Relaxed structures from a DFT study of SiMe3(NMe2) adsorbed on fluorinated rutile TiO2(110), with 5.2 terminal F and 5.2 bridging F per nm²

They can include metastable forms and reference structures, such as a clean host or a free molecule. Learned potentials proposed many of the starting structures, and made any amorphous part.

A slab (C5F12H27NO72SiTi36, net moment 2 μB), relaxed in r2SCAN+rVV10 with the first 54 atoms held:
154
Lattice="10.9719 0 0 3.3121 10.4601 0 0 0 32" pbc="T T F"
H 0.694 0.504 5
H 3.074 2.247 5
H 5.455 3.991 5
H 7.835 5.734 5
H 10.216 7.477 5
H 12.597 9.221 5
H 6.2 1.511 5.433
O 2.484 1.582 5.391
O 4.865 3.325 5.391
H 8.581 3.255 5.433
H 10.962 4.998 5.433
O 7.245 5.068 5.391
H 2.371 6.741 5.433
O 9.626 6.812 5.391
H 4.751 8.485 5.433
O 12.007 8.555 5.391
H 7.132 10.228 5.433
O 3.415 10.299 5.391
O 6.676 0.872 6.001
O 9.057 2.615 6.001
O 11.438 4.358 6.001
O 2.846 6.102 6.001
O 5.227 7.845 6.001
O 7.608 9.588 6.001
Ti 0 0 7.27
Ti 5.486 0 7.27
O 9.032 0.152 7.27
O 4.321 1.591 7.27
Ti 2.381 1.743 7.27
Ti 7.867 1.743 7.27
O 11.413 1.895 7.27
O 6.701 3.335 7.27
Ti 4.761 3.487 7.27
Ti 10.247 3.487 7.27
O 2.821 3.639 7.27
O 9.082 5.078 7.27
Ti 1.656 5.23 7.27
Ti 7.142 5.23 7.27
O 5.202 5.382 7.27
O 11.463 6.821 7.27
Ti 4.037 6.973 7.27
Ti 9.523 6.973 7.27
O 7.583 7.125 7.27
O 2.871 8.565 7.27
Ti 6.417 8.717 7.27
Ti 11.903 8.717 7.27
O 9.963 8.869 7.27
O 5.252 10.308 7.27
O 6.676 0.872 8.538
O 9.057 2.615 8.538
O 11.438 4.358 8.538
O 2.846 6.102 8.538
O 5.227 7.845 8.538
O 7.608 9.588 8.538
O 2.38 1.725 9.299
O 4.779 3.481 9.3
O 7.176 5.234 9.3
O 9.542 6.968 9.321
O 11.919 8.708 9.309
O 3.335 10.456 9.322
Ti 6.016 4.383 10.442
Ti 6.673 0.877 10.471
O 4.752 1.013 10.532
Ti 3.503 2.55 10.488
Ti 9.074 2.595 10.464
O 7.132 2.754 10.539
O 2.415 4.205 10.532
Ti 11.441 4.356 10.467
O 4.796 5.949 10.534
Ti 2.862 6.081 10.468
Ti 5.234 7.838 10.467
Ti 10.71 7.825 10.532
Ti 7.62 9.575 10.47
O 8.615 0.723 10.554
Ti 1.135 0.808 10.616
O 11 2.463 10.555
O 9.518 4.493 10.561
O 11.901 6.231 10.558
O 7.175 7.699 10.555
O 3.309 7.976 10.557
O 9.551 9.444 10.554
Ti 13.069 9.55 10.604
O 5.688 9.723 10.56
Ti 8.36 6.103 10.69
O 4.781 3.485 11.819
O 7.143 5.216 11.85
O 11.921 8.705 11.849
O 2.427 1.756 11.859
O 9.542 6.967 11.866
O 3.319 10.451 11.863
O 6.651 0.885 12.532
O 9.042 2.624 12.527
O 11.464 4.331 12.532
O 2.875 6.078 12.527
O 5.245 7.832 12.527
O 7.621 9.619 12.533
Ti 4.785 3.596 13.569
Ti 7.866 1.746 13.714
Ti 10.231 3.51 13.701
Ti 1.67 5.222 13.731
Ti 4.026 6.998 13.704
Ti 6.413 8.741 13.708
Ti 8.906 10.323 13.721
O 8.999 0.181 13.815
O 11.376 1.919 13.818
O 9.099 5.033 13.841
O 11.508 6.744 13.817
O 7.572 7.156 13.837
O 2.923 8.525 13.813
O 9.959 8.874 13.802
O 5.285 10.297 13.828
F 4.392 1.599 13.885
Ti 2.242 1.756 13.885
O 6.664 3.296 13.891
O 2.886 3.651 13.863
O 5.176 5.384 13.857
Ti 9.545 6.928 13.947
Ti 11.948 8.678 13.897
Ti 7.162 5.26 13.957
Ti 14.238 10.438 13.956
F 6.69 0.839 15.035
F 9.053 2.613 15.04
F 11.458 4.322 15.042
F 2.869 6.1 15.049
F 5.238 7.836 15.041
F 7.63 9.623 15.035
F 2.403 1.788 15.649
F 7.117 5.241 15.733
F 9.556 6.995 15.714
F 11.914 8.685 15.668
F 3.317 10.457 15.721
H 4.425 3.32 16.199
H 6.149 3.017 16.59
C 5.119 2.846 16.913
H 5.457 9.651 16.901
O 4.812 1.479 16.979
H 7.159 7.815 16.97
H 10.259 9.538 17.193
H 2.388 0.598 17.928
H 4.961 3.362 17.867
C 7.514 8.226 17.924
C 5.846 9.981 17.871
H 7.56 0.491 18.036
H 8.58 8.022 17.997
N 7.243 9.639 18.012
C 10.128 10.151 18.085
Si 5.123 0.429 18.205
H 5.243 9.49 18.646
H 6.991 7.68 18.721
H 10.37 9.535 18.955
C 4.873 1.316 19.826
H 3.877 1.76 19.892
H 5.606 2.116 19.962
H 4.986 0.623 20.662
